Relaxed point defects in K2GeAs2 (Ibam)

Each is one defect in a periodic cell, named by the atoms that it adds and removes. Nearby atoms may have rearranged, and its site needn't be the most stable one. Unless it was free, the lattice is the bulk crystal's, which may come from another functional.

K in place of one As atom (As19Ge10K21, charge +4), relaxed in r2SCAN:
50
Lattice="3.5104 -6.6949 9.8512 3.5104 6.6949 9.8512 -10.5313 -6.6949 3.2837" pbc="T T T"
Ge -0.116 0.271 1.913
As -1.07 -1.458 3.169
Ge 0.121 -0.109 4.963
K 0.97 -4.719 6.372
As -1.153 1.356 6.427
K -5.781 -4.752 6.523
As -9.232 -5.304 6.624
As -2.315 -5.26 6.602
K -2.306 -1.903 6.56
As 1.3 -1.383 6.637
Ge -3.537 -6.635 8.23
Ge 0.013 0.072 8.179
K -4.481 -1.937 9.498
K -1.256 -4.686 9.832
As -1.169 -1.277 9.834
As 1.059 1.617 9.785
K -5.778 -8.561 9.925
As -2.329 -7.968 9.891
As -4.796 -5.276 9.907
As 2.534 -5.294 9.853
K -8.153 -4.787 9.859
K 2.211 -1.999 9.874
K -2.337 2.037 9.863
Ge -3.552 -6.623 11.523
Ge 0.026 0.127 11.47
K -4.563 -11.45 13.126
K -1.147 -8.619 13.107
K -5.959 -2.479 13.068
K -1.993 -1.893 13.108
K 4.656 -1.934 13.083
As 1.311 -1.252 13.079
As -1.219 1.398 13.146
As -4.508 -8.246 13.151
K -6.297 -5.701 13.215
As -2.657 -5.063 13.198
K 2.303 1.935 13.196
K 0.94 -4.647 13.322
Ge -3.519 -6.707 14.791
Ge 0.047 0.055 14.78
As -2.241 -8.076 16.373
K -1.15 -4.755 16.385
K 2.318 -1.901 16.424
As -1.135 -1.368 16.406
As -4.749 -5.383 16.469
K -4.415 -1.987 16.751
Ge -3.456 -6.775 18
As -2.296 -5.237 19.608
K 4.399 -1.681 19.68
As -4.601 -8.138 19.807
Ge -3.641 -6.415 21.063

K in place of one As atom (As19Ge10K21, charge +1, atomic moments summing to 0.5 μB), relaxed in r2SCAN:
50
Lattice="3.5104 -6.6949 9.8512 3.5104 6.6949 9.8512 -10.5313 -6.6949 3.2837" pbc="T T T"
As -1.411 -1.163 3.193
Ge 0.105 -0.118 4.847
As -8.996 -5.691 6.432
As -1.083 1.381 6.425
K -5.754 -4.764 6.458
K -2.319 -1.877 6.48
As -2.296 -5.29 6.559
K 1.191 -4.904 6.609
As 1.221 -1.452 6.593
K -7.653 -8.819 7.255
Ge 0.034 0.045 8.139
Ge -3.489 -6.736 8.152
K -4.584 -2.006 9.525
As 2.49 -5.373 9.591
As -4.787 -5.386 9.749
K -8.178 -4.78 9.686
As -2.284 -8.04 9.843
As -1.159 -1.318 9.802
As 1.119 1.546 9.76
K -2.346 1.951 9.803
K -1.079 -4.78 9.857
K 2.256 -2.048 9.887
K -5.756 -8.7 10.064
Ge -3.548 -6.656 11.433
Ge 0.044 0.104 11.425
Ge 2.832 -5.758 11.899
K -6.121 -5.214 12.964
K -2.176 -1.82 12.973
As 1.344 -1.231 13.034
K -4.715 -11.465 13.056
K -1.244 -8.581 13.112
As -4.668 -8.135 13.09
As -2.635 -5.09 13.087
As -1.221 1.39 13.106
K 2.294 2.068 13.188
K 0.597 -4.417 13.725
K -5.885 -1.755 14.275
Ge -3.601 -6.637 14.731
Ge 0.082 0.027 14.713
As -2.348 -8.025 16.315
As -1.001 -1.508 16.296
K -5.797 -8.835 16.381
As -4.858 -5.326 16.355
K 2.46 -1.876 16.377
K -1.164 -4.889 16.573
Ge -3.582 -6.704 17.998
As -4.666 -8.136 19.647
As -2.306 -5.359 19.601
K 4.562 -1.71 19.592
Ge -3.152 -6.995 21.281

K in place of one As atom (As19Ge10K21, charge +3, atomic moments summing to 0.5 μB), loosely relaxed in r2SCAN:
50
Lattice="3.5104 -6.6949 9.8512 3.5104 6.6949 9.8512 -10.5313 -6.6949 3.2837" pbc="T T T"
Ge 0.168 -0.136 1.713
As -1.21 -1.389 3.284
Ge 0.062 -0.046 4.929
K 0.924 -4.652 6.309
K -5.843 -4.75 6.529
K -2.27 -1.865 6.51
As -1.164 1.413 6.484
As -9.28 -5.348 6.57
As -2.357 -5.211 6.634
As 1.275 -1.329 6.616
Ge 0.022 0.101 8.188
Ge -3.568 -6.596 8.257
K -4.391 -1.875 9.418
K -8.179 -4.778 9.797
K 2.209 -2.054 9.83
As 1.079 1.628 9.807
K -5.828 -8.532 9.906
As -2.369 -7.96 9.899
K -1.218 -4.715 9.861
As -1.126 -1.284 9.854
K -2.329 2.044 9.89
As 2.463 -5.356 9.951
As -4.8 -5.223 9.961
Ge 0.05 0.126 11.492
Ge -3.578 -6.624 11.552
K -5.927 -2.657 12.517
K -1.151 -8.604 13.137
K -1.98 -1.915 13.15
As 1.333 -1.231 13.118
As -1.23 1.396 13.149
K -4.626 -11.503 13.182
As -4.516 -8.262 13.174
As -2.613 -5.097 13.204
K 1.189 -4.748 13.165
K 2.257 2.011 13.203
K -6.328 -5.74 13.492
Ge -3.496 -6.718 14.809
Ge 0.039 0.081 14.803
K -5.839 -8.673 16.437
As -2.217 -8.061 16.402
K -1.125 -4.725 16.352
As -1.156 -1.331 16.43
As -4.724 -5.396 16.489
K 2.312 -1.862 16.46
K -4.495 -1.973 16.647
Ge -3.433 -6.754 18.038
As -2.276 -5.228 19.652
As -4.62 -8.088 19.823
K 4.416 -1.687 19.777
Ge -3.764 -6.289 21.084

Ge in place of one K atom (As20Ge11K19, charge +1), relaxed in r2SCAN:
50
Lattice="3.5104 -6.6949 9.8512 3.5104 6.6949 9.8512 -10.5313 -6.6949 3.2837" pbc="T T T"
Ge -0.12 -0.096 1.717
As 1.144 1.434 3.207
As -1.202 -1.51 3.312
Ge -8.76 -5.199 3.81
Ge 0.012 -0.093 4.945
K -5.937 -4.803 6.322
As -2.307 -5.293 6.537
K 1.132 -4.779 6.478
As -1.168 1.382 6.481
K -2.405 -1.92 6.608
As 1.21 -1.413 6.577
Ge -3.504 -6.661 8.188
Ge 0.016 0.06 8.185
K -4.646 -1.918 9.737
As -2.239 -8.01 9.82
As -4.711 -5.303 9.842
K -8.125 -4.801 9.784
K -1.184 -4.716 9.846
K 2.415 -1.8 9.83
As -1.183 -1.33 9.802
As 1.228 1.427 9.821
K 1.111 4.773 9.771
K -5.78 -8.624 9.896
As 2.617 -5.182 9.854
K -2.485 1.941 10.146
Ge -3.486 -6.679 11.477
Ge 0.038 0.012 11.469
K -1.233 -8.687 13.122
As -4.69 -8.084 13.103
As -2.273 -5.328 13.141
K -5.778 -4.721 13.112
K -2.252 -1.931 13.115
As 1.236 -1.402 13.093
As -1.175 1.347 13.118
K 2.377 1.827 13.122
K 1.132 -4.77 13.209
As -5.604 -1.096 13.164
Ge -3.501 -6.714 14.757
Ge 0.034 -0.016 14.752
K -5.858 -8.616 16.322
As -2.33 -8.105 16.421
As -4.725 -5.332 16.396
K -1.155 -4.794 16.428
K 2.329 -1.913 16.422
As -1.178 -1.378 16.405
K -4.582 -1.93 16.474
As 5.807 -1.387 16.45
Ge -3.534 -6.71 18.029
As -2.326 -5.292 19.644
Ge -3.458 -6.674 21.249

As in place of one Ge atom (As49Ge23K48, charge +1), relaxed in r2SCAN:
120
Lattice="10.5313 -6.6949 -9.8512 -10.5313 -6.6949 -9.8512 7.0209 13.3898 -6.5675" pbc="T T T"
As 7.026 -0.004 -24.628
As 5.878 -1.401 -23.005
As 8.176 1.395 -23.005
K 4.624 1.931 -22.938
Ge 3.514 -6.695 -21.345
Ge 7.029 -0.003 -21.31
As 2.303 -8.075 -19.705
As 4.724 -5.313 -19.707
K 1.162 -4.782 -19.706
As 1.212 -1.377 -19.706
As 8.226 -1.393 -19.713
As 5.83 1.385 -19.711
K 2.335 1.917 -19.692
K 4.643 -1.92 -19.639
K 9.406 1.918 -19.631
Ge 3.515 -6.693 -18.066
Ge 0.006 -0.001 -18.059
Ge 7.028 -0.004 -18.05
K 15.158 4.756 -16.466
K 1.15 -8.557 -16.422
As -2.302 -8.078 -16.419
As 4.706 -8.083 -16.424
As 2.318 -5.311 -16.421
K -1.157 -4.786 -16.415
K 5.86 -4.794 -16.417
K 2.342 -1.918 -16.415
K 9.39 -1.91 -16.403
As -1.196 -1.389 -16.422
As 5.821 -1.39 -16.427
As 1.2 1.387 -16.416
As 8.229 1.38 -16.422
K -2.364 1.852 -16.418
K 4.663 1.909 -16.396
K 11.701 1.912 -16.407
K 1.187 4.77 -16.416
K 8.176 4.791 -16.421
As -2.363 5.294 -16.407
As 4.715 5.313 -16.42
As 11.744 5.314 -16.422
Ge -3.509 -6.698 -14.775
Ge 3.513 -6.696 -14.778
Ge 0.003 -0.004 -14.776
Ge 7.025 -0.007 -14.776
Ge 3.512 6.692 -14.775
Ge 10.535 6.692 -14.777
K 5.841 -8.62 -13.155
K -5.842 -4.781 -13.152
K 8.149 -4.779 -13.199
K -1.162 -8.591 -13.131
As -4.72 -8.08 -13.137
As 2.3 -8.079 -13.143
As -2.306 -5.318 -13.131
As 4.723 -5.319 -13.134
K 1.157 -4.784 -13.134
K -2.348 -1.918 -13.137
K 4.666 -1.912 -13.136
K 11.69 -1.891 -13.141
As -5.824 -1.389 -13.137
As 1.206 -1.383 -13.134
As 8.232 -1.386 -13.136
As -1.204 1.376 -13.133
As 5.826 1.376 -13.138
As 12.854 1.389 -13.135
K -4.651 1.857 -13.143
K 2.361 1.902 -13.128
K 9.378 1.911 -13.13
K -1.108 4.754 -13.092
K 5.869 4.784 -13.134
K 12.858 4.773 -13.14
As 2.299 5.313 -13.138
As 9.328 5.313 -13.137
As 4.72 8.072 -13.133
As 11.747 8.072 -13.136
K 1.19 8.617 -13.138
K 8.184 8.599 -13.137
Ge -3.514 -6.699 -11.494
Ge 3.512 -6.701 -11.498
Ge 0.002 -0.004 -11.491
Ge 7.026 -0.003 -11.492
Ge 3.51 6.69 -11.495
Ge 10.535 6.694 -11.495
As 2.311 -5.32 -9.853
K -8.136 -4.758 -9.9
K -4.669 -1.918 -9.861
K 2.36 -1.913 -9.861
As -1.202 -1.389 -9.852
As 5.828 -1.394 -9.856
As 4.715 5.313 -9.853
As 2.305 8.071 -9.851
K 5.865 8.585 -9.861
As -4.723 -5.324 -9.849
As 9.384 -5.302 -9.83
K -1.155 -4.791 -9.848
K 5.834 -4.776 -9.847
K 9.388 -1.861 -9.84
As 1.205 1.38 -9.846
As 8.224 1.384 -9.849
K -2.357 1.887 -9.849
K 4.677 1.911 -9.848
K 1.182 4.773 -9.845
K 8.183 4.783 -9.849
As 9.328 8.073 -9.849
Ge 0 -0.006 -8.214
Ge 7.022 -0.004 -8.211
Ge 3.511 6.691 -8.209
K -2.361 -1.917 -6.593
K 4.674 -1.91 -6.576
As 1.202 -1.385 -6.563
As -1.204 1.378 -6.563
As 5.819 1.375 -6.567
K 2.362 1.913 -6.586
K 5.863 4.779 -6.568
As 2.304 5.312 -6.569
As 4.721 8.073 -6.568
Ge -0.001 -0.003 -4.935
Ge 3.511 6.692 -4.929
K 2.385 -1.919 -3.352
As -1.202 -1.394 -3.279
As 1.198 1.389 -3.274
Ge -0.003 -0.003 -1.681

One As vacancy (As47Ge24K48, charge +2, atomic moments summing to 0.5 μB), relaxed in r2SCAN:
119
Lattice="10.5313 -6.6949 -9.8512 -10.5313 -6.6949 -9.8512 7.0209 13.3898 -6.5675" pbc="T T T"
Ge 7.019 -0.024 -24.627
As 5.793 -1.383 -22.974
As 8.23 1.357 -22.983
K 4.745 1.946 -22.99
Ge 3.504 -6.701 -21.341
Ge 7.023 -0.01 -21.341
As 2.32 -8.099 -19.696
As 4.68 -5.302 -19.688
K 1.114 -4.925 -19.679
K 4.863 -1.994 -19.674
As 8.256 -1.37 -19.699
As 5.767 1.329 -19.692
K 9.391 1.893 -19.707
K 2.367 1.977 -19.647
Ge 7.037 -0.004 -18.052
Ge 3.505 -6.709 -18.05
Ge 0.159 -0.14 -17.981
K 11.694 1.864 -16.452
K 15.256 4.746 -16.466
K 8.134 4.76 -16.51
K 1.157 -8.628 -16.426
As -2.304 -8.079 -16.426
As 4.708 -8.083 -16.407
As 2.288 -5.327 -16.416
K -1.164 -4.82 -16.374
K 5.877 -4.807 -16.404
K 9.392 -1.92 -16.411
As -1.217 -1.427 -16.425
As 5.834 -1.392 -16.414
As 1.224 1.348 -16.382
As 8.244 1.369 -16.41
K -2.334 1.878 -16.377
K 4.71 1.912 -16.385
K 1.153 4.783 -16.404
As -2.302 5.292 -16.418
As 4.702 5.295 -16.427
As 11.77 5.268 -16.444
K 2.463 -1.977 -16.204
Ge -3.514 -6.703 -14.784
Ge 3.499 -6.703 -14.777
Ge 0.032 -0.086 -14.754
Ge 7.035 -0.012 -14.77
Ge 10.577 6.632 -14.842
Ge 3.495 6.685 -14.788
K 12.936 4.756 -13.29
K -1.179 -8.632 -13.155
K 5.883 -8.614 -13.178
As -4.738 -8.076 -13.155
K 8.209 -4.791 -13.151
As -1.187 1.33 -13.166
K 9.373 1.869 -13.167
As 11.764 8.112 -13.189
As 2.307 -8.093 -13.127
As -2.308 -5.339 -13.133
As 4.697 -5.314 -13.125
K -5.865 -4.781 -13.136
K 1.131 -4.82 -13.141
K -2.375 -1.943 -13.097
K 4.726 -1.913 -13.087
K 11.696 -1.924 -13.135
As -5.822 -1.376 -13.129
As 1.235 -1.43 -13.108
As 8.237 -1.389 -13.126
As 5.833 1.385 -13.139
As 12.824 1.383 -13.12
K -4.666 1.894 -13.13
K 2.368 1.901 -13.099
K -1.157 4.76 -13.127
K 5.804 4.767 -13.138
As 2.298 5.307 -13.137
As 9.324 5.34 -13.085
As 4.683 8.079 -13.15
K 1.143 8.596 -13.144
Ge 10.271 7.037 -11.755
Ge -3.529 -6.717 -11.5
Ge 3.52 -6.72 -11.508
Ge 0.009 -0.029 -11.486
Ge 7.043 0.018 -11.495
Ge 3.502 6.696 -11.496
As -4.733 -5.33 -9.863
K -1.224 -4.798 -9.925
K 5.901 -4.765 -9.942
K 9.373 -1.927 -9.853
As 5.84 -1.358 -9.851
As 1.2 1.378 -9.868
As 8.238 1.416 -9.853
K 1.168 4.786 -9.853
As 4.73 5.322 -9.859
K 5.87 8.602 -9.872
As 2.322 -5.351 -9.825
As 9.324 -5.341 -9.849
K -8.181 -4.798 -9.85
K -4.678 -1.929 -9.846
K 2.387 -1.896 -9.848
As -1.189 -1.405 -9.848
K -2.345 1.899 -9.826
K 4.678 1.922 -9.841
K 8.107 4.841 -9.802
As 9.492 8.033 -9.769
As 2.314 8.08 -9.847
Ge 0.012 -0.002 -8.212
Ge 7.043 0.02 -8.207
Ge 3.528 6.696 -8.211
K 0.946 -4.651 -6.857
K -2.367 -1.893 -6.574
K 4.672 -1.845 -6.589
As 1.241 -1.357 -6.572
As -1.195 1.375 -6.571
As 5.828 1.391 -6.569
K 2.355 1.926 -6.568
As 2.316 5.318 -6.57
As 4.743 8.061 -6.561
K 5.823 4.755 -6.536
Ge 0.015 0 -4.925
Ge 3.51 6.699 -4.923
K 2.357 -1.893 -3.286
As -1.185 -1.401 -3.298
As 1.211 1.378 -3.277
Ge 0.008 -0.015 -1.645

One K vacancy (As48Ge24K47, charge -1), relaxed in r2SCAN:
119
Lattice="10.5313 -6.6949 -9.8512 -10.5313 -6.6949 -9.8512 7.0209 13.3898 -6.5675" pbc="T T T"
Ge 7.055 0.044 -24.649
As 5.822 -1.369 -23.003
K 4.686 1.9 -23.007
As 8.201 1.381 -22.942
Ge 3.514 -6.677 -21.338
Ge 7.001 -0.006 -21.339
As 2.351 -8.083 -19.704
As 4.738 -5.287 -19.708
K 1.164 -4.796 -19.704
K 4.674 -1.906 -19.712
As 1.198 -1.377 -19.695
As 8.218 -1.39 -19.687
As 5.797 1.37 -19.673
K 2.356 1.921 -19.691
K 9.377 1.897 -19.744
Ge 3.516 -6.671 -18.076
Ge -0.007 0.014 -18.056
Ge 7.019 -0.008 -18.048
K 1.2 -8.645 -16.493
As -2.306 -8.083 -16.402
As 4.722 -8.055 -16.426
As 2.303 -5.299 -16.416
K -1.155 -4.799 -16.409
K 5.865 -4.78 -16.422
K 2.339 -1.899 -16.42
K 9.376 -1.924 -16.402
As -1.217 -1.372 -16.421
As 5.808 -1.381 -16.396
As 1.185 1.416 -16.417
As 8.231 1.37 -16.405
K -2.369 1.93 -16.422
K 4.663 1.902 -16.403
K 11.691 1.918 -16.419
K 8.193 4.776 -16.426
K 15.226 4.795 -16.417
K 1.11 4.914 -16.413
As -2.321 5.307 -16.416
As 4.774 5.28 -16.412
As 11.733 5.312 -16.421
Ge -3.514 -6.681 -14.759
Ge 3.513 -6.685 -14.784
Ge -0.012 0.017 -14.782
Ge 7.024 -0.003 -14.76
Ge 3.581 6.689 -14.776
Ge 10.538 6.695 -14.775
K 1.014 8.592 -13.442
K -1.142 -8.622 -13.17
K 5.872 -8.607 -13.163
K -1.182 4.802 -13.152
As 2.308 5.328 -13.157
As -4.704 -8.066 -13.111
As 2.311 -8.073 -13.143
As -2.272 -5.312 -13.143
As 4.722 -5.306 -13.134
K 1.169 -4.778 -13.145
K 8.194 -4.795 -13.11
K -2.364 -1.917 -13.128
K 4.672 -1.91 -13.13
K 11.724 -1.949 -13.065
As -5.816 -1.366 -13.142
As 1.203 -1.367 -13.147
As 8.234 -1.386 -13.122
As -1.214 1.386 -13.132
As 5.819 1.375 -13.112
As 12.825 1.39 -13.139
K -4.688 1.929 -13.146
K 2.346 1.928 -13.128
K 9.375 1.9 -13.129
K 5.868 4.783 -13.109
K 12.903 4.793 -13.136
As 9.33 5.312 -13.134
As 4.742 8.081 -13.114
As 11.743 8.076 -13.13
K 8.189 8.616 -13.123
K -6.002 -4.811 -12.826
Ge -3.438 -6.705 -11.484
Ge 3.517 -6.694 -11.5
Ge -0.002 0.005 -11.494
Ge 7.031 -0.011 -11.476
Ge 3.49 6.715 -11.505
Ge 10.532 6.697 -11.492
K -1.118 -4.778 -9.851
K 5.871 -4.789 -9.853
K -4.7 -1.923 -9.853
As -1.207 -1.383 -9.865
As 1.21 1.379 -9.85
K 1.152 4.79 -9.864
As 4.697 5.316 -9.859
As 2.29 8.08 -9.857
As 9.323 8.081 -9.855
K 5.846 8.617 -9.85
As -4.568 -5.297 -9.848
As 2.321 -5.309 -9.85
As 9.266 -5.335 -9.845
K 9.425 -1.959 -9.838
K 2.357 -1.901 -9.846
As 5.82 -1.386 -9.841
As 8.24 1.367 -9.836
K -2.355 1.91 -9.849
K 4.678 1.909 -9.83
K 8.173 4.787 -9.842
Ge -0.005 -0.005 -8.212
Ge 7.027 -0.011 -8.191
Ge 3.495 6.698 -8.216
K -2.355 -1.917 -6.566
As 1.199 -1.387 -6.576
As -1.224 1.37 -6.584
As 5.817 1.378 -6.559
K 5.83 4.773 -6.551
As 2.286 5.319 -6.572
As 4.705 8.075 -6.573
K 4.676 -1.905 -6.546
K 2.352 1.903 -6.519
Ge -0.02 -0.006 -4.922
Ge 3.495 6.699 -4.929
K 2.333 -1.889 -3.258
As -1.199 -1.372 -3.263
As 1.179 1.383 -3.317
Ge 0.032 0.045 -1.614

Ge in place of one As atom (As47Ge25K48, charge -1), relaxed in r2SCAN:
120
Lattice="10.5313 -6.6949 -9.8512 -10.5313 -6.6949 -9.8512 7.0209 13.3898 -6.5675" pbc="T T T"
Ge 7.016 -0.001 -24.631
As 5.813 -1.38 -22.993
As 8.217 1.382 -22.984
K 4.626 1.895 -22.981
Ge 3.514 -6.711 -21.351
Ge 7.01 -0.001 -21.343
As 2.314 -8.098 -19.705
As 4.734 -5.353 -19.705
K 1.158 -4.813 -19.701
K 4.664 -1.933 -19.703
Ge 1.235 -1.483 -19.709
As 8.228 -1.379 -19.707
As 5.824 1.391 -19.701
K 2.32 1.881 -19.703
K 9.365 1.914 -19.696
Ge 3.513 -6.708 -18.06
Ge 0.039 -0.047 -18.101
Ge 7.013 -0.001 -18.063
K 2.32 -1.888 -16.475
K -2.316 1.884 -16.46
K 1.158 -8.605 -16.415
As -2.301 -8.069 -16.421
As 4.725 -8.09 -16.425
As 2.308 -5.32 -16.421
K 5.851 -4.784 -16.417
K -1.16 -4.747 -16.437
K 9.368 -1.908 -16.425
As -1.211 -1.366 -16.381
As 5.818 -1.384 -16.414
As 1.178 1.418 -16.386
As 8.218 1.382 -16.423
K 4.628 1.892 -16.42
K 11.691 1.929 -16.406
K 1.159 4.766 -16.419
K 8.188 4.797 -16.408
K 15.181 4.792 -16.41
As -2.314 5.309 -16.423
As 4.714 5.316 -16.421
As 11.731 5.324 -16.434
Ge -3.508 -6.689 -14.78
Ge 3.51 -6.704 -14.786
Ge -0.013 0.028 -14.77
Ge 7.02 0 -14.777
Ge 3.508 6.697 -14.778
Ge 10.512 6.719 -14.786
K 2.336 1.909 -13.152
As 9.308 5.336 -13.171
As 11.7 8.118 -13.173
K -1.167 -8.61 -13.14
K 5.854 -8.605 -13.133
As -4.714 -8.072 -13.14
As 2.298 -8.081 -13.15
As -2.308 -5.311 -13.131
As 4.717 -5.322 -13.15
K -5.861 -4.788 -13.137
K 1.161 -4.771 -13.145
K 8.177 -4.777 -13.13
K -2.338 -1.898 -13.147
K 4.654 -1.908 -13.146
K 11.687 -1.907 -13.136
As -5.813 -1.398 -13.144
As 1.202 -1.368 -13.123
As 8.23 -1.378 -13.135
As -1.219 1.395 -13.092
As 5.811 1.379 -13.134
As 12.84 1.377 -13.135
K -4.669 1.905 -13.138
K 9.368 1.951 -13.125
K -1.17 4.77 -13.145
K 5.879 4.792 -13.142
K 12.849 4.813 -13.08
As 2.301 5.317 -13.135
As 4.707 8.082 -13.135
K 1.15 8.604 -13.131
K 8.215 8.589 -13.093
Ge -3.514 -6.696 -11.493
Ge 3.5 -6.695 -11.503
Ge -0.003 0.005 -11.484
Ge 7.018 0.002 -11.492
Ge 3.504 6.699 -11.494
Ge 10.568 6.657 -11.457
As 2.29 -5.301 -9.894
K -4.662 -1.921 -9.858
K 2.35 -1.921 -9.854
As 5.81 -1.386 -9.859
K 1.155 4.783 -9.858
K 8.199 4.805 -9.856
As 4.705 5.312 -9.858
K 5.886 8.595 -9.852
As -4.721 -5.312 -9.85
As 9.32 -5.306 -9.849
K -8.184 -4.795 -9.848
K -1.15 -4.787 -9.846
K 5.84 -4.786 -9.836
K 9.367 -1.907 -9.849
As -1.203 -1.381 -9.836
As 1.21 1.381 -9.835
As 8.218 1.379 -9.849
K -2.348 1.909 -9.848
K 4.675 1.914 -9.848
As 2.299 8.081 -9.848
As 9.316 8.084 -9.848
Ge -0.001 0.002 -8.2
Ge 7.015 -0.002 -8.213
Ge 3.507 6.694 -8.213
K -2.35 -1.908 -6.571
K 4.669 -1.923 -6.573
As 1.202 -1.381 -6.563
As -1.214 1.389 -6.56
As 5.81 1.382 -6.568
K 2.348 1.908 -6.57
K 5.887 4.799 -6.571
As 2.302 5.311 -6.573
As 4.707 8.073 -6.568
Ge -0.003 0.003 -4.926
Ge 3.507 6.688 -4.924
K 2.34 -1.942 -3.283
As -1.215 -1.37 -3.284
As 1.202 1.38 -3.281
Ge -0.007 0.001 -1.637
